Relaxed point defects in V2O5 (Pnma)

Each is one defect in a periodic cell, named by the atoms that it adds and removes. Nearby atoms may have rearranged, and its site needn't be the most stable one. Unless it was free, the lattice is the bulk crystal's, which may come from another functional.

Tc in place of one V atom (O60TcV23, charge +2), loosely relaxed in r2SCAN+rVV10:
84
Lattice="0 0 9.849 9.8973 0 0 0 10.6659 0" pbc="T T T"
V 3.701 4.48 0.258
V 3.7 7.96 0.259
Tc 3.731 0.888 0.356
O 4.287 2.625 0.442
O 4.219 6.22 0.41
O 4.284 9.817 0.442
O 0.653 2.628 0.451
O 0.666 6.221 0.461
O 0.655 9.814 0.451
O 7.175 2.695 1.013
O 7.17 9.746 1.013
V 0.524 0.888 1.055
V 0.691 4.446 1.071
O 7.074 6.222 1.085
V 0.692 7.997 1.071
O 2.385 0.89 1.49
O 2.414 4.371 1.49
O 2.414 8.069 1.493
O 4.847 0.888 2.379
O 4.898 4.431 2.41
O 4.898 8.01 2.409
O 9.694 0.888 2.463
O 9.813 4.434 2.458
O 9.814 8.009 2.459
O 7.309 0.888 3.508
O 7.349 4.432 3.497
O 7.349 8.009 3.495
O 2.093 2.641 3.739
O 2.108 6.22 3.74
O 2.092 9.802 3.738
V 5.596 0.888 3.828
V 5.627 4.442 3.842
V 5.627 7.999 3.841
O 5.536 2.656 4.452
O 5.543 6.221 4.453
O 5.537 9.785 4.452
O 9.18 2.662 4.568
O 9.195 6.221 4.552
O 9.18 9.78 4.567
V 8.628 0.887 4.773
V 8.64 4.447 4.761
V 8.64 7.994 4.76
V 1.242 2.663 5.086
V 1.253 6.221 5.085
V 1.242 9.779 5.085
O 0.678 0.888 5.295
O 0.702 4.439 5.288
O 0.702 8.003 5.287
O 4.337 0.888 5.359
O 4.353 4.438 5.386
O 4.353 8.004 5.386
V 4.265 2.665 5.996
V 4.272 6.221 5.998
V 4.266 9.776 5.996
O 7.763 0.887 6.108
O 7.772 4.459 6.096
O 7.772 7.984 6.095
O 2.543 2.648 6.342
O 2.548 6.221 6.343
O 2.544 9.793 6.34
O 0.123 2.64 7.406
O 4.986 2.633 7.435
O 0.099 6.221 7.396
O 5.004 6.221 7.426
O 0.123 9.8 7.406
O 4.986 9.81 7.435
O 7.511 2.68 8.292
O 7.511 9.759 8.293
O 7.513 6.223 8.376
O 2.882 0.89 8.789
V 9.22 2.676 8.78
O 2.835 4.416 8.772
V 9.237 6.221 8.793
O 2.831 8.025 8.774
V 9.222 9.764 8.78
O 9.176 0.887 9.435
O 9.289 4.435 9.409
O 9.291 8.007 9.41
O 5.654 0.888 9.5
O 5.627 4.434 9.465
O 5.623 8.008 9.464
V 6.266 9.74 9.549
V 6.267 2.701 9.551
V 6.213 6.221 9.595

Tc in place of one V atom (O60TcV23), loosely relaxed in r2SCAN+rVV10:
84
Lattice="0 0 9.849 9.8973 0 0 0 10.6659 0" pbc="T T T"
Tc 3.707 0.887 0.104
V 3.688 4.456 0.203
V 3.689 7.983 0.204
O 0.623 6.222 0.411
O 4.257 6.22 0.381
O 0.627 9.761 0.445
O 0.624 2.681 0.451
O 4.241 2.696 0.468
O 4.246 9.745 0.463
V 0.618 0.887 1.112
V 0.672 4.446 1.062
O 7.084 6.22 1.138
V 0.672 7.997 1.06
O 7.107 2.719 1.156
O 7.107 9.722 1.156
O 2.342 0.888 1.39
O 2.395 4.466 1.449
O 2.396 7.977 1.448
O 4.837 0.887 2.424
O 9.794 0.887 2.546
O 4.883 4.486 2.475
O 9.828 4.464 2.482
O 4.883 7.957 2.475
O 9.828 7.98 2.479
O 7.321 0.888 3.453
O 7.357 4.45 3.485
O 7.358 7.992 3.486
V 5.606 0.888 3.835
O 2.141 2.671 3.779
O 2.142 6.221 3.802
O 2.142 9.771 3.78
V 5.64 4.452 3.882
V 5.64 7.991 3.882
O 5.556 2.662 4.469
O 9.202 2.669 4.539
O 5.591 6.221 4.528
O 5.557 9.779 4.47
O 9.202 9.772 4.54
O 9.202 6.221 4.564
V 8.648 0.887 4.687
V 8.652 4.442 4.737
V 8.652 7.998 4.738
V 1.248 2.664 5.099
V 1.252 6.221 5.124
V 1.248 9.777 5.099
O 0.699 0.887 5.287
O 4.307 0.888 5.347
O 0.706 4.439 5.305
O 0.706 8.002 5.306
O 4.327 4.442 5.393
O 4.327 8 5.394
O 7.78 0.888 6.025
V 4.252 2.661 5.986
V 4.259 6.221 6.014
V 4.252 9.78 5.986
O 7.775 4.429 6.069
O 7.774 8.012 6.07
O 2.533 2.651 6.368
O 2.537 6.221 6.389
O 2.533 9.79 6.369
O 0.069 2.646 7.402
O 4.991 2.629 7.407
O 0.06 6.221 7.372
O 5.002 6.22 7.43
O 0.067 9.796 7.399
O 4.991 9.813 7.407
O 7.476 2.62 8.416
O 7.475 6.218 8.396
O 7.476 9.824 8.415
O 2.817 0.886 8.589
O 2.812 4.42 8.718
O 2.813 8.02 8.718
V 9.213 2.667 8.812
V 9.205 6.223 8.782
V 9.213 9.78 8.809
O 9.24 0.889 9.448
O 9.234 4.444 9.404
O 9.232 7.999 9.402
O 5.635 0.888 9.55
O 5.653 4.443 9.467
O 5.654 7.997 9.467
V 6.225 2.714 9.677
V 6.202 6.22 9.659
V 6.225 9.726 9.677

Tc in place of one V atom (O60TcV23, charge +1, atomic moments summing to 0.9 μB), loosely relaxed in r2SCAN+rVV10:
84
Lattice="0 0 9.849 9.8973 0 0 0 10.6659 0" pbc="T T T"
Tc 3.753 0.888 0.201
V 3.689 4.474 0.247
V 3.688 7.968 0.247
O 0.629 2.663 0.446
O 4.279 2.68 0.447
O 0.643 6.221 0.431
O 4.245 6.221 0.398
O 0.631 9.779 0.445
O 4.279 9.762 0.446
V 0.61 0.888 1.089
O 7.157 2.717 1.074
V 0.678 4.443 1.06
O 7.091 6.221 1.105
V 0.678 7.999 1.06
O 7.156 9.725 1.074
O 2.368 0.888 1.419
O 2.403 4.428 1.481
O 2.403 8.014 1.482
O 4.849 0.888 2.386
O 4.894 4.469 2.441
O 4.893 7.973 2.441
O 9.78 0.888 2.508
O 9.815 4.449 2.462
O 9.814 7.993 2.461
O 7.319 0.888 3.476
O 7.357 4.437 3.488
O 7.357 8.004 3.488
V 5.602 0.888 3.819
O 2.11 2.653 3.757
O 2.12 6.22 3.767
O 2.109 9.79 3.756
V 5.636 4.448 3.859
V 5.637 7.993 3.859
O 5.544 2.658 4.45
O 5.574 6.221 4.492
O 5.545 9.783 4.45
O 9.189 2.665 4.556
O 9.198 6.22 4.552
O 9.189 9.776 4.555
V 8.636 0.887 4.734
V 8.646 4.445 4.749
V 8.646 7.995 4.749
V 1.244 2.662 5.094
V 1.251 6.221 5.102
V 1.244 9.779 5.093
O 0.686 0.887 5.296
O 4.325 0.888 5.347
O 0.702 4.439 5.295
O 0.702 8.002 5.295
O 4.344 4.44 5.386
O 4.344 8.002 5.386
V 4.262 2.663 5.985
V 4.267 6.221 6.002
V 4.262 9.778 5.985
O 7.766 0.887 6.067
O 7.771 4.449 6.081
O 7.771 7.992 6.081
O 2.541 2.652 6.351
O 2.543 6.221 6.36
O 2.542 9.79 6.351
O 0.1 2.639 7.409
O 4.991 2.632 7.415
O 0.083 6.22 7.374
O 5.002 6.221 7.425
O 0.099 9.802 7.408
O 4.991 9.81 7.416
O 7.489 2.653 8.345
O 7.489 9.788 8.346
O 7.497 6.221 8.375
O 2.898 0.889 8.656
V 9.213 2.667 8.797
O 2.821 4.43 8.758
V 9.223 6.221 8.778
O 2.82 8.012 8.76
V 9.214 9.775 8.797
O 9.217 0.888 9.448
O 9.261 4.442 9.399
O 9.262 7.999 9.399
O 5.657 0.888 9.521
O 5.644 4.447 9.462
O 5.643 7.995 9.462
V 6.248 2.721 9.613
V 6.218 6.221 9.621
V 6.248 9.721 9.613
